Relaxed point defects in Zr2TiO6 (P42/mnm)

Each is one defect in a periodic cell, named by the atoms that it adds and removes. Nearby atoms may have rearranged, and its site needn't be the most stable one. Unless it was free, the lattice is the bulk crystal's, which may come from another functional.

Y in place of one Ti atom (O48Ti7YZr16, charge +1), loosely relaxed in r2SCAN:
72
Lattice="-9.5525 0 0 0 -9.5525 0 -4.7763 -4.7763 9.4725" pbc="T T T"
O -6.265 -6.248 0.002
Ti -4.851 -4.755 0.032
O -3.439 -3.457 0.03
O -6.168 -1.377 0.03
Y -0.463 -9.357 0.075
O -3.161 -8.251 0.063
O -5.636 -8.637 1.475
O -8.614 -5.812 1.466
O -3.995 -5.685 1.499
O -0.903 -3.98 1.5
O -5.798 -3.87 1.472
O -3.824 -0.955 1.495
Zr -2.361 -2.478 1.605
Zr -7.284 -2.287 1.6
O -8.69 -0.848 1.614
Zr -2.442 -7.046 1.661
Zr -6.98 -7.098 1.754
O -10.481 -8.379 1.88
Zr -4.833 -4.65 3.131
O -11.018 -11.054 3.2
O -6.256 -11.017 3.234
Zr -4.701 -9.614 3.155
Zr -9.55 -9.521 3.242
Zr -9.474 -4.844 3.152
O -8.09 -3.29 3.24
O -3.307 -3.313 3.247
O -7.986 -8.082 3.273
O -3.347 -8.028 3.277
O -11.091 -6.159 3.327
O -6.218 -6.22 3.305
O -5.727 -8.597 4.737
Ti -2.457 -7.1 4.748
O -3.844 -5.72 4.666
O -10.49 -3.815 4.71
O -5.776 -3.756 4.731
Ti -11.867 -2.47 4.701
Ti -7.206 -11.866 4.751
O -8.579 -10.503 4.801
O -3.759 -10.519 4.751
O -10.604 -8.55 4.825
Ti -7.102 -7.248 4.81
O -8.517 -5.782 4.754
O -3.247 -3.304 6.146
O -10.993 -11.06 6.179
O -6.297 -10.969 6.219
O -8.083 -8.116 6.204
O -11.053 -6.202 6.246
Zr -4.813 -4.723 6.214
O -8.121 -3.25 6.171
Zr -4.731 -9.582 6.315
Zr -9.603 -9.519 6.33
O -3.415 -7.926 6.327
O -6.181 -6.345 6.305
Zr -9.492 -4.814 6.307
O -5.852 -13.345 7.644
Zr -11.809 -11.925 7.79
Zr -7.259 -11.893 7.853
Zr -7.204 -7.297 7.897
Zr -11.878 -7.141 7.912
O -10.25 -13.337 7.986
O -13.374 -10.53 7.983
O -8.76 -10.471 8.002
O -5.722 -8.77 7.998
O -10.519 -8.623 7.982
O -8.639 -5.762 7.973
O -13.133 -5.249 8.044
O -12.783 -13.553 8.761
O -12.987 -8.072 9.436
O -6.268 -6.418 9.447
O -6.161 -11.041 9.458
Ti -14.314 -9.604 9.454
Ti -9.499 -4.809 9.469

Y in place of one Ti atom (O96Ti15YZr32, charge -1), relaxed in r2SCAN:
144
Lattice="0 9.5525 -9.4725 9.5525 0 -9.4725 -9.5525 0 -9.4725" pbc="T T T"
O -1.496 8.057 -25.162
O -0.966 5.765 -23.68
Ti -2.38 7.173 -23.682
O -3.788 8.587 -23.681
O 0.994 8.557 -23.606
O 1.49 6.237 -22.174
O -1.48 8.072 -22.169
O 3.315 8.061 -22.174
Zr -0.005 4.774 -22.097
Zr -4.778 9.547 -22.098
Zr -2.396 7.156 -20.527
Zr 2.396 7.156 -20.527
O 0.918 3.879 -20.447
O -0.919 5.673 -20.431
O 3.866 5.686 -20.446
O -3.879 8.634 -20.431
O 0.914 8.638 -20.421
O 5.673 8.633 -20.447
O -1.381 3.328 -18.945
Ti 0.003 4.764 -18.945
O -3.37 6.183 -18.945
O 1.411 6.178 -18.945
O -1.412 8.14 -18.945
O 3.375 8.14 -18.944
O -6.225 8.171 -18.945
Ti 4.788 9.549 -18.945
O -3.873 3.873 -17.453
O -5.681 5.679 -17.453
O -0.919 5.673 -17.459
O -3.879 8.634 -17.459
O 0.914 8.637 -17.469
Zr 2.422 2.423 -17.353
O 0.919 3.879 -17.442
O 3.865 5.685 -17.444
Zr 7.13 7.131 -17.352
Zr -2.396 7.157 -17.363
Zr 2.396 7.155 -17.363
O 5.673 8.634 -17.442
Zr -2.393 2.392 -17.339
Zr -7.161 7.16 -17.339
O -0.966 0.964 -17.212
O -8.588 8.587 -17.211
Zr -4.777 4.776 -15.796
Zr -0.006 4.775 -15.792
Zr 4.776 4.776 -15.789
Zr -4.779 9.547 -15.792
Zr 0 0 -15.709
O -3.334 1.507 -15.676
O 1.495 1.496 -15.69
O -6.255 3.297 -15.709
O -1.508 3.332 -15.676
O 3.31 3.309 -15.664
O -8.046 6.22 -15.675
O 1.49 6.237 -15.716
O 6.242 6.243 -15.664
O -3.299 6.254 -15.709
O -6.22 8.045 -15.675
O -1.48 8.072 -15.72
O 3.315 8.061 -15.716
O 0.994 8.557 -14.284
O 3.786 0.964 -14.208
Ti -2.399 2.398 -14.197
Ti 2.379 2.379 -14.209
Ti 7.154 2.398 -14.22
O -3.804 3.803 -14.207
O 0.964 3.787 -14.208
O 5.749 3.803 -14.21
O -5.75 5.748 -14.207
O 3.802 5.748 -14.211
O -0.966 5.765 -14.209
Ti -7.155 7.154 -14.197
Ti -2.38 7.173 -14.208
Ti 2.397 7.154 -14.221
O -3.788 8.588 -14.209
O -0.996 0.994 -14.133
O -6.243 3.309 -12.753
O -3.311 6.242 -12.753
O -3.316 1.49 -12.701
O 1.479 1.479 -12.697
O 6.219 1.507 -12.742
O -1.491 3.315 -12.701
O 3.297 3.297 -12.708
O 8.045 3.332 -12.742
O 1.507 6.219 -12.742
O 6.254 6.254 -12.709
O 3.333 8.044 -12.742
O -1.496 8.056 -12.727
Zr -0.001 -0.001 -12.588
Zr 4.777 0.004 -12.625
Zr -4.777 4.776 -12.628
Zr 0.005 4.777 -12.625
Zr 4.776 4.776 -12.622
O 8.586 0.965 -11.206
O 0.966 8.587 -11.206
Zr -7.131 2.421 -11.065
Zr -2.397 2.396 -11.054
Zr 2.395 2.395 -11.054
Zr 7.16 2.392 -11.078
Zr -2.423 7.129 -11.065
Zr 2.392 7.16 -11.078
O -5.674 0.918 -10.975
O 3.878 0.917 -10.958
O -3.867 3.867 -10.973
O 0.918 3.878 -10.958
O 5.68 3.873 -10.964
O -0.92 5.672 -10.975
O 3.872 5.679 -10.964
O -0.915 0.914 -10.948
Ti -4.789 0.003 -9.472
Ti -0.001 -0.001 -9.472
O -3.376 1.412 -9.473
O 1.411 1.411 -9.472
O 6.223 1.381 -9.472
O -8.013 1.541 -9.472
O -6.15 3.402 -9.473
O -1.412 3.374 -9.472
O 3.369 3.368 -9.472
Ti -4.777 4.776 -9.472
Ti -0.004 4.788 -9.472
Ti 4.776 4.775 -9.472
O -3.403 6.15 -9.472
O 1.38 6.224 -9.472
O -1.541 8.011 -9.473
O -5.674 0.919 -7.97
O -0.916 0.914 -7.997
O 3.878 0.918 -7.986
O -3.867 3.866 -7.971
O 0.918 3.879 -7.986
O -0.919 5.673 -7.97
Zr -2.398 2.396 -7.891
Zr 2.395 2.395 -7.891
Zr -0.001 -0.001 -6.358
Zr 4.777 0.005 -6.32
Zr 0.004 4.778 -6.32
O -3.316 1.49 -6.243
O 1.479 1.479 -6.248
O -1.491 3.315 -6.243
O -0.995 0.994 -4.812
O 3.786 0.964 -4.736
Ti 2.379 2.379 -4.736
O 0.964 3.787 -4.737
O 1.495 1.496 -3.255
Zr -0.001 -0.001 -3.235
Y 0 -0.001 -0.001
